Relaxed point defects in Sc3C4 (P4/mnc)

Each is one defect in a periodic cell, named by the atoms that it adds and removes. Nearby atoms may have rearranged, and its site needn't be the most stable one. Unless it was free, the lattice is the bulk crystal's, which may come from another functional.

O in place of one C atom (C79OSc60), relaxed in r2SCAN:
140
Lattice="7.5023 7.5023 0 0 15.0047 0 15.0047 15.0047 15.0341" pbc="T T T"
Sc 1.519 2.964 0.001
O 0.842 5.227 0.002
Sc 3.101 6.039 0
C 5.229 6.717 0
C 2.263 8.273 0.001
Sc 4.473 9.009 0.001
C 6.718 9.815 0.001
Sc 1.515 10.547 0.001
Sc 5.888 11.947 0.001
C 0.797 12.735 0.001
Sc 3.018 13.504 0
C 5.249 14.189 0.001
Sc 7.472 15.094 0.001
C 2.277 15.82 0.001
Sc 4.465 16.524 0.001
C 6.694 17.278 0.001
Sc 5.996 19.484 0
Sc 7.501 22.503 0.001
C 3.726 3.775 0.647
C 3.732 11.246 0.65
Sc 8.239 12.875 2.098
Sc 5.351 6.758 2.162
Sc 2.163 8.258 2.155
Sc 6.755 9.666 2.156
Sc 5.34 14.253 2.153
Sc 6.746 17.179 2.16
Sc 8.253 20.352 2.156
Sc 9.656 23.258 2.161
C 7.513 14.977 2.319
C 7.503 7.505 2.353
C 2.983 6.059 2.479
C 4.487 8.948 2.521
C 8.932 10.54 2.484
C 6.08 12.003 2.477
C 3.018 13.563 2.518
C 4.486 16.456 2.516
C 8.939 18.021 2.523
C 6.055 19.495 2.52
Sc 3.742 3.759 2.805
Sc 3.754 11.256 2.804
C 8.631 10.148 3.728
C 6.392 12.375 3.727
C 10.122 13.872 3.733
C 4.879 8.625 3.758
C 4.879 16.129 3.752
C 8.622 17.628 3.759
C 6.38 19.881 3.758
C 10.133 21.384 3.757
Sc 7.51 14.992 4.709
Sc 7.507 22.507 4.7
C 5.203 8.233 4.993
C 8.246 9.81 4.962
C 6.774 12.691 4.969
C 9.821 14.268 4.973
C 5.205 15.733 4.985
C 8.237 17.302 4.996
C 6.775 20.2 4.993
C 9.813 21.772 4.994
C 11.261 18.753 5.159
C 11.255 26.258 5.157
Sc 5.912 10.502 5.362
Sc 9.104 12.003 5.359
Sc 12.009 13.406 5.366
Sc 10.508 16.599 5.362
Sc 5.911 18.004 5.364
Sc 9.104 19.502 5.362
Sc 12.01 20.907 5.361
Sc 10.511 24.102 5.362
C 7.51 14.994 6.873
C 7.51 22.509 6.875
Sc 8.235 9.758 7.517
C 8.982 12.047 7.518
C 12.058 13.526 7.518
Sc 9.76 14.278 7.517
Sc 12.754 15.727 7.517
C 10.461 16.475 7.518
Sc 8.23 17.248 7.518
C 13.539 17.954 7.518
Sc 11.259 18.754 7.518
C 8.984 19.552 7.518
Sc 14.288 20.25 7.518
C 12.059 21.029 7.518
Sc 9.766 21.781 7.518
Sc 12.761 23.224 7.518
C 10.461 23.981 7.518
C 13.534 25.455 7.518
Sc 11.257 26.256 7.518
Sc 14.288 27.752 7.518
C 15.013 22.495 8.163
C 15.012 30.012 8.16
Sc 12.009 13.406 9.67
Sc 10.508 16.599 9.674
Sc 13.414 18.004 9.673
Sc 16.607 19.506 9.676
Sc 12.01 20.907 9.675
Sc 10.511 24.102 9.673
Sc 13.413 25.506 9.672
Sc 16.606 27.004 9.673
C 11.261 18.753 9.876
C 11.255 26.258 9.878
C 12.706 15.735 10.042
C 15.739 24.804 10.038
C 14.278 27.702 10.043
C 17.316 29.274 10.041
C 15.748 17.313 10.073
C 14.276 20.193 10.067
C 17.323 21.771 10.063
C 12.707 23.236 10.05
Sc 15.012 22.494 10.328
Sc 15.01 30.01 10.336
C 12.382 16.127 11.277
C 16.134 17.651 11.308
C 13.894 19.878 11.309
C 17.624 21.374 11.303
C 12.382 23.632 11.284
C 16.124 25.13 11.275
C 13.882 27.383 11.278
C 17.636 28.886 11.278
Sc 18.747 18.764 12.229
Sc 18.759 26.261 12.231
C 19.492 23.952 12.513
C 16.441 25.523 12.512
C 13.557 26.997 12.516
C 18.023 28.567 12.517
C 19.491 31.46 12.519
C 16.434 18.042 12.552
C 13.582 19.505 12.559
C 17.987 21.064 12.557
C 15.005 15.008 12.682
C 15.016 22.479 12.717
Sc 12.854 14.261 12.873
Sc 14.257 17.168 12.88
Sc 15.741 20.377 12.938
Sc 17.168 23.262 12.88
Sc 14.248 24.681 12.876
Sc 15.755 27.854 12.879
Sc 20.345 29.257 12.883
Sc 17.159 30.76 12.874
C 18.731 18.78 14.388
C 18.737 26.25 14.385

One interstitial He atom (C40HeSc30), relaxed in r2SCAN with the lattice free:
71
Lattice="0.0044 -0.0043 15.1282 7.5056 0.0006 -15.126 0.0006 7.5056 15.1261" pbc="T T T"
C 7.494 0.045 -12.733
Sc 7.491 0.043 -10.386
C 7.487 0.035 -8.196
Sc 5.228 0.769 -7.572
C 7.498 0.059 -6.911
Sc 5.892 3.049 -5.399
C 5.179 0.78 -5.02
Sc 7.486 0.037 -4.721
C 4.863 1.158 -3.777
C 6.067 4.52 -2.632
C 4.485 1.474 -2.534
C 7.488 0.012 -2.336
Sc 6.754 2.187 -2.155
Sc 2.149 0.769 -2.128
Sc 7.488 0.048 0.045
C 2.274 0.816 0.034
Sc 4.474 1.523 0.018
C 6.7 2.312 0.019
Sc 5.998 4.515 0.061
C 3.74 3.783 0.642
Sc 2.149 0.792 2.187
Sc 6.748 2.195 2.181
C 6.041 4.524 2.528
C 4.479 1.488 2.551
Sc 3.748 3.786 2.832
C 4.874 1.165 3.787
C 1.105 2.65 3.804
C 6.356 4.906 3.768
C 5.197 0.77 5.022
C 0.723 2.335 5.044
C 6.766 5.236 4.996
C 3.75 3.789 5.179
Sc 3 1.636 5.387
Sc 5.904 3.038 5.394
Sc 4.497 5.95 5.385
Sc 0.714 2.292 7.511
Sc 3.757 3.778 7.53
C 1.453 4.59 7.483
C 4.522 6.074 7.538
C 2.943 1.514 7.551
C 6.021 2.991 7.555
Sc 6.762 5.285 7.552
Sc 1.614 4.506 9.581
Sc 2.986 1.622 9.722
Sc 4.474 5.95 9.7
C 3.722 3.779 9.91
C 6.685 5.259 10.003
C 2.284 6.802 10.116
C 0.72 2.362 10.205
He 1.067 4.869 11.349
C 6.343 4.953 11.257
C 2.651 6.451 11.349
C 1.157 2.633 11.443
Sc 3.746 3.777 12.295
C 3.002 6.084 12.582
C 1.463 2.976 12.697
Sc 5.332 6.782 12.978
Sc 0.707 5.414 13.118
C 3.769 3.789 14.485
Sc 1.488 3.052 15.148
C 5.224 6.739 15.149
C 0.79 5.253 15.216
Sc 3.027 6.053 15.176
Sc 0.742 5.389 17.347
Sc 5.346 6.796 17.313
C 1.44 3.056 17.704
C 3.019 6.095 17.68
C 2.627 6.423 18.913
C 2.299 6.815 20.147
Sc 1.593 4.538 20.48
Sc 2.257 6.822 22.65

One interstitial H atom (C40HSc30), relaxed in r2SCAN with the lattice free:
71
Lattice="0.0033 0.0146 15.0461 7.5099 -0.0237 -15.0445 -0.0058 7.5141 15.0534" pbc="T T T"
Sc 5.257 0.703 -7.527
Sc 5.912 2.977 -5.374
C 5.208 0.712 -4.999
C 4.883 1.105 -3.764
C 4.49 1.431 -2.529
C 6.052 4.474 -2.51
Sc 2.156 0.731 -2.15
Sc 6.753 2.154 -2.164
Sc 7.441 0.085 0.018
C 2.272 0.791 0.001
Sc 4.466 1.513 0.002
C 6.711 2.285 0
Sc 5.982 4.466 -0.007
C 3.758 3.741 0.649
Sc 2.16 0.755 2.155
Sc 6.756 2.178 2.164
C 0.004 0.005 2.347
C 4.494 1.445 2.529
C 6.069 4.491 2.511
Sc 3.754 3.753 2.807
C 1.127 2.639 3.75
C 4.887 1.121 3.764
C 6.383 4.87 3.756
Sc 0.007 0.009 4.707
C 5.212 0.73 5
C 0.739 2.309 4.986
C 6.78 5.19 4.991
C 3.759 3.749 5.166
Sc 3.01 1.596 5.364
Sc 5.917 2.996 5.369
Sc 4.508 5.902 5.372
C 2.963 1.47 7.52
Sc 0.73 2.254 7.519
C 6.042 2.946 7.521
Sc 3.76 3.746 7.521
C 1.478 4.547 7.52
Sc 6.79 5.237 7.522
C 4.557 6.02 7.526
Sc 3.01 1.591 9.676
Sc 1.605 4.495 9.67
Sc 4.506 5.899 9.68
C 3.759 3.746 9.878
C 0.738 2.302 10.039
C 2.308 6.762 10.05
C 6.783 5.184 10.063
C 1.121 2.624 11.277
C 6.367 4.863 11.291
C 2.625 6.376 11.29
Sc 3.752 3.753 12.238
C 1.44 3.016 12.516
C 3.01 6.058 12.532
C 7.504 7.487 12.706
Sc 0.722 5.334 12.825
Sc 5.342 6.755 12.895
C 3.761 3.758 14.399
H 1.178 6.15 14.583
Sc 1.531 3.021 15.034
C 0.786 5.198 15.039
Sc 3.123 5.994 15.081
C 5.243 6.722 15.059
Sc 0.742 5.383 17.239
Sc 5.352 6.767 17.221
C 1.443 3.042 17.555
C 3.016 6.073 17.553
C 2.637 6.389 18.797
C 2.313 6.781 20.033
Sc 1.607 4.515 20.415
C 0.005 7.515 21.93
Sc 2.263 6.789 22.572
C 0.001 7.512 23.216
Sc 0 7.519 25.385

One interstitial O atom (C40OSc30), relaxed in r2SCAN with the lattice free:
71
Lattice="0.0431 -0.0402 15.1382 7.4774 0.0238 -15.1168 0.0267 7.443 15.1184" pbc="T T T"
C 7.438 0.043 -12.792
Sc 7.433 0.045 -10.488
Sc 5.254 0.732 -7.528
Sc 5.915 2.992 -5.376
C 5.225 0.728 -5.012
C 4.896 1.127 -3.782
C 4.487 1.461 -2.557
C 6.064 4.464 -2.556
Sc 2.153 0.77 -2.17
Sc 6.767 2.147 -2.151
Sc 7.519 -0.004 0.008
C 2.28 0.83 -0.035
Sc 4.486 1.465 0.018
C 6.725 2.276 0.006
Sc 6.041 4.468 0.005
C 3.771 3.699 0.653
Sc 2.164 0.702 2.207
Sc 6.758 2.147 2.166
C 4.499 1.416 2.546
C 6.059 4.48 2.575
Sc 3.759 3.778 2.847
C 4.861 1.087 3.788
C 1.127 2.641 3.789
C 6.404 4.856 3.817
C 5.188 0.704 5.028
C 0.753 2.31 5.03
C 6.805 5.151 5.058
C 3.775 3.68 5.255
Sc 2.993 1.509 5.438
Sc 5.936 2.957 5.429
Sc 4.54 5.832 5.43
C 0.062 -0.017 6.877
C 3.008 1.443 7.623
Sc 0.771 2.255 7.579
C 6.079 2.907 7.598
Sc 3.799 3.68 7.603
C 1.511 4.492 7.611
Sc 6.821 5.173 7.599
C 4.616 5.964 7.634
Sc 3.055 1.569 9.773
Sc 1.636 4.448 9.761
Sc 4.56 5.849 9.774
C 3.801 3.704 9.982
C 0.76 2.256 10.097
C 6.833 5.151 10.12
C 2.333 6.73 10.104
Sc 0.045 -0.023 10.387
C 1.15 2.577 11.331
C 2.656 6.339 11.334
C 6.441 4.822 11.353
Sc 3.799 3.711 12.304
C 1.491 2.988 12.554
C 3.066 6.001 12.552
C 0.046 -0.021 12.735
Sc 5.409 6.696 12.948
Sc 0.78 5.301 12.953
C 3.799 3.725 14.515
Sc 3.053 5.962 15.044
C 0.803 5.167 15.096
C 5.291 6.67 15.084
Sc 1.521 2.976 15.158
C 3.041 5.96 17.182
Sc 0.805 5.32 17.315
Sc 5.351 6.67 17.267
C 1.489 2.974 17.684
C 3.041 6.022 18.529
C 2.182 6.727 19.423
Sc 1.696 4.491 20.565
O 2.622 6.561 20.767
Sc 2.384 6.68 22.835
C 0.08 7.415 23.275

One interstitial P atom (C40PSc30), relaxed in r2SCAN with the lattice free:
71
Lattice="0.075 -0.0289 15.3401 7.4445 0.0396 -15.3029 0.0857 7.4745 15.3258" pbc="T T T"
C 7.397 0.057 -12.995
Sc 5.258 0.746 -7.608
Sc 5.925 3.003 -5.411
C 5.219 0.736 -5.053
C 4.863 1.126 -3.828
C 4.457 1.447 -2.6
C 6.048 4.461 -2.631
Sc 2.126 0.738 -2.216
Sc 6.759 2.128 -2.235
Sc 6.019 4.48 -0.202
Sc 4.45 1.446 -0.095
C 6.697 2.235 -0.099
C 2.247 0.783 -0.048
C 3.638 3.695 0.598
C 5.993 4.494 1.869
Sc 2.092 0.734 2.149
Sc 6.674 2.2 2.128
C 4.423 1.418 2.687
Sc 3.591 3.717 2.794
P 5.896 4.438 3.526
C 1.115 2.654 3.826
C 4.928 1.097 3.882
C 7.148 5.305 4.439
Sc 0.108 0.041 4.796
C 5.322 0.759 5.116
C 0.867 2.351 5.107
C 3.823 3.744 5.408
Sc 3.109 1.597 5.51
Sc 4.653 5.903 5.528
Sc 6.055 2.991 5.617
C 6.985 5.321 5.766
C 0.113 0.041 7.007
C 3.072 1.45 7.708
Sc 0.844 2.266 7.69
Sc 3.851 3.742 7.723
C 6.146 2.913 7.801
C 1.617 4.516 7.758
C 4.63 6.034 7.753
Sc 6.889 5.241 7.869
Sc 3.091 1.579 9.872
Sc 1.705 4.478 9.893
Sc 4.587 5.892 9.899
C 3.848 3.725 10.127
C 2.39 6.767 10.225
C 0.81 2.265 10.271
C 6.892 5.199 10.291
C 1.214 2.594 11.498
C 6.475 4.856 11.502
C 2.704 6.374 11.459
Sc 3.831 3.724 12.439
C 1.542 2.986 12.729
C 3.105 6.018 12.68
Sc 0.833 5.315 13.077
Sc 5.421 6.73 13.095
C 3.836 3.73 14.673
C 0.872 5.199 15.203
C 5.253 6.726 15.234
Sc 1.486 2.978 15.301
Sc 3.042 5.994 15.314
Sc 7.565 7.48 15.299
Sc 5.367 6.685 17.444
Sc 0.706 5.319 17.502
C 3.005 6.006 17.833
C 1.425 2.962 17.886
C 2.765 6.333 19.113
C 2.535 6.747 20.366
Sc 1.783 4.499 20.884
Sc 2.469 6.734 23.053
C 0.182 7.434 23.614
Sc 0.168 7.441 25.84
C 0.149 7.434 28.184

One interstitial F atom (C40FSc30), relaxed in r2SCAN with the lattice free:
71
Lattice="0 -0.0001 -14.9767 7.5101 0.0417 14.9767 -0.0416 -7.5982 14.9767" pbc="T T T"
Sc 0.021 -0.076 -10.282
C 0.048 -0.164 -8.15
Sc 2.337 -0.663 -7.493
C 0.048 -0.164 -6.837
Sc 1.612 -3.121 -5.321
C 2.373 -0.725 -4.984
Sc 0.021 -0.076 -4.705
C 2.651 -1.171 -3.754
C 1.415 -4.581 -2.529
C 3.007 -1.513 -2.508
Sc 0.737 -2.241 -2.145
Sc 5.34 -0.798 -2.144
Sc 1.492 -4.58 -0.005
C 0.789 -2.369 -0.005
Sc 3.029 -1.594 -0.005
C 5.224 -0.841 -0.005
C 3.74 -3.853 0.643
Sc 0.737 -2.241 2.135
Sc 5.34 -0.798 2.134
C 7.505 -0.024 2.347
C 1.415 -4.581 2.519
C 3.007 -1.513 2.498
Sc 3.736 -3.822 2.766
C 1.099 -5.012 3.745
C 6.382 -2.71 3.749
C 2.651 -1.171 3.744
C 0.703 -5.391 4.965
C 6.789 -2.406 4.992
C 2.373 -0.725 4.974
Sc 3.022 -5.939 5.22
C 3.735 -3.867 5.174
Sc 1.612 -3.121 5.311
Sc 4.53 -1.627 5.32
F 3.028 -6.173 7.483
Sc 0.458 -5.619 7.483
C 5.95 -4.691 7.483
C 1.419 -3.815 7.483
Sc 3.869 -3.696 7.483
C 1.721 -2.551 7.483
Sc 6.795 -2.307 7.483
C 4.601 -1.494 7.483
Sc 5.907 -4.606 9.646
Sc 4.53 -1.627 9.646
Sc 3.022 -5.939 9.746
C 3.735 -3.867 9.792
C 5.174 -6.888 9.899
C 0.703 -5.391 10.001
C 6.789 -2.406 9.975
C 4.889 -6.532 11.158
C 1.099 -5.012 11.222
C 6.382 -2.71 11.217
Sc 3.736 -3.822 12.201
C 4.431 -6.184 12.368
C 6.05 -3.077 12.458
C 7.505 -0.024 12.62
Sc 2.109 -6.909 12.827
Sc 6.725 -5.45 12.825
C 3.74 -3.853 14.323
C 2.239 -6.829 14.972
Sc 4.433 -6.107 14.972
C 6.666 -5.334 14.972
Sc 5.971 -3.116 14.972
Sc 7.498 -0.021 14.972
Sc 2.109 -6.909 17.116
Sc 6.725 -5.45 17.119
C 6.05 -3.077 17.485
C 4.431 -6.184 17.575
C 4.889 -6.532 18.785
C 5.174 -6.888 20.044
Sc 5.907 -4.606 20.298
Sc 5.381 -7.005 22.46
